Relaxed point defects in ZnGeP2 (I-42d)

Each is one defect in a periodic cell, named by the atoms that it adds and removes. Nearby atoms may have rearranged, and its site needn't be the most stable one. Unless it was free, the lattice is the bulk crystal's, which may come from another functional.

Li in place of one Zn atom (Ge32LiP64Zn31, charge -1), relaxed in r2SCAN:
128
Lattice="0 -10.893 -10.7285 -10.893 0 -10.7285 10.893 0 -10.7285" pbc="T T T"
Li -0.001 -10.889 -32.171
P -1.365 -9.562 -28.179
P -4.111 -9.531 -25.483
P 1.338 -9.531 -25.485
P -1.344 -6.811 -25.487
Zn 2.725 -10.891 -24.146
Ge -5.449 -8.175 -24.133
Ge -0.001 -8.168 -24.142
P -6.815 -9.505 -22.794
P -1.363 -9.509 -22.798
P 4.088 -9.511 -22.8
P -4.082 -6.828 -22.805
P 1.362 -6.829 -22.797
P -1.366 -4.058 -22.795
Ge -2.726 -8.167 -21.457
Ge 2.728 -8.168 -21.458
Zn -0.002 -5.439 -21.459
Zn 5.447 -5.447 -21.451
Ge -8.165 -8.167 -21.429
Ge -2.725 -2.727 -21.429
P -9.486 -9.526 -20.123
P -4.063 -9.533 -20.115
P 1.384 -9.529 -20.115
P 6.838 -9.53 -20.119
P -6.812 -6.792 -20.119
P -1.384 -6.806 -20.114
P 4.065 -6.81 -20.109
P -4.082 -4.099 -20.117
P 1.387 -4.076 -20.122
P -1.405 -1.367 -20.125
Ge -8.167 -10.864 -18.787
Ge 2.726 -10.89 -18.769
Zn -10.877 -8.189 -18.797
Zn -5.443 -8.164 -18.775
Zn -0.001 -8.168 -18.772
Zn 5.455 -8.177 -18.78
Ge -8.166 -5.452 -18.774
Ge -2.727 -5.44 -18.774
Ge 2.718 -5.441 -18.782
Zn -5.449 -2.727 -18.773
Zn -0.014 -2.704 -18.8
Ge -2.724 -0.03 -18.789
P 1.368 -1.332 -17.451
P -6.792 -9.556 -17.428
P -1.36 -9.555 -17.429
P 4.085 -9.548 -17.427
P -9.535 -6.794 -17.44
P -4.079 -6.785 -17.428
P 1.362 -6.781 -17.432
P 6.81 -6.786 -17.435
P -6.815 -4.105 -17.427
P -1.356 -4.097 -17.443
P 4.085 -4.107 -17.436
P -4.098 -1.337 -17.427
Ge -5.437 -10.885 -16.087
Zn -8.165 -8.173 -16.103
Zn -2.719 -8.168 -16.087
Zn 2.715 -8.17 -16.086
Zn 8.174 -8.181 -16.106
Ge -10.884 -5.453 -16.096
Ge -5.446 -5.445 -16.092
Ge -0.007 -5.438 -16.099
Ge 5.448 -5.447 -16.095
Zn -8.174 -2.722 -16.085
Zn -2.724 -2.719 -16.102
Zn 2.722 -2.713 -16.106
Ge -5.453 -0.008 -16.086
Ge 0.002 0 -16.109
P -6.785 -6.813 -14.753
P -1.336 -6.796 -14.756
P 4.11 -6.809 -14.75
P -9.557 -4.095 -14.753
P -4.106 -4.079 -14.754
P 1.344 -4.081 -14.759
P 6.784 -4.084 -14.751
P -1.335 -1.36 -14.756
P 4.111 -1.36 -14.754
P -4.094 -9.538 -14.741
P 1.332 -9.524 -14.738
P -6.797 -1.355 -14.74
Zn -2.702 -10.881 -13.391
Ge -5.438 -8.167 -13.409
Ge -0.026 -8.168 -13.396
Zn 2.717 -5.452 -13.413
Zn -8.163 -5.446 -13.413
Zn -2.727 -5.446 -13.413
Zn 8.177 -5.44 -13.413
Ge -10.867 -2.723 -13.395
Ge -5.453 -2.726 -13.409
Ge 0.003 -2.724 -13.414
Ge 5.45 -2.717 -13.406
Zn -8.192 -0.012 -13.39
Zn -2.723 -0.001 -13.417
P -1.354 -9.498 -12.065
P -4.097 -6.815 -12.065
P 1.367 -6.835 -12.067
P -6.795 -4.077 -12.064
P -1.358 -4.064 -12.069
P 4.083 -4.064 -12.076
P -9.539 -1.393 -12.062
P -4.085 -1.382 -12.071
P 1.365 -1.383 -12.069
P 6.816 -1.389 -12.065
Ge -2.72 -8.175 -10.76
Ge -8.172 -2.719 -10.76
Zn 0.003 -5.455 -10.73
Zn 5.447 -5.445 -10.739
Ge -2.725 -2.726 -10.73
Ge 2.726 -2.726 -10.728
Zn -5.454 -0.002 -10.731
Zn 0 0.001 -10.73
Zn 5.456 0 -10.731
P -1.386 -6.817 -9.394
P -4.064 -4.084 -9.381
P 1.383 -4.086 -9.384
P -6.837 -1.364 -9.391
P -1.384 -1.362 -9.387
P 4.063 -1.359 -9.387
Ge -2.716 -5.452 -8.053
Zn -5.453 -2.716 -8.052
Zn 0.002 -2.724 -8.043
Ge -2.724 -0.002 -8.04
P -1.36 -4.113 -6.704
P -4.083 -1.345 -6.699
P 1.36 -1.336 -6.701
Zn -2.714 -2.723 -5.359
Ge 0 0 -5.348
P -1.333 -1.37 -4.011
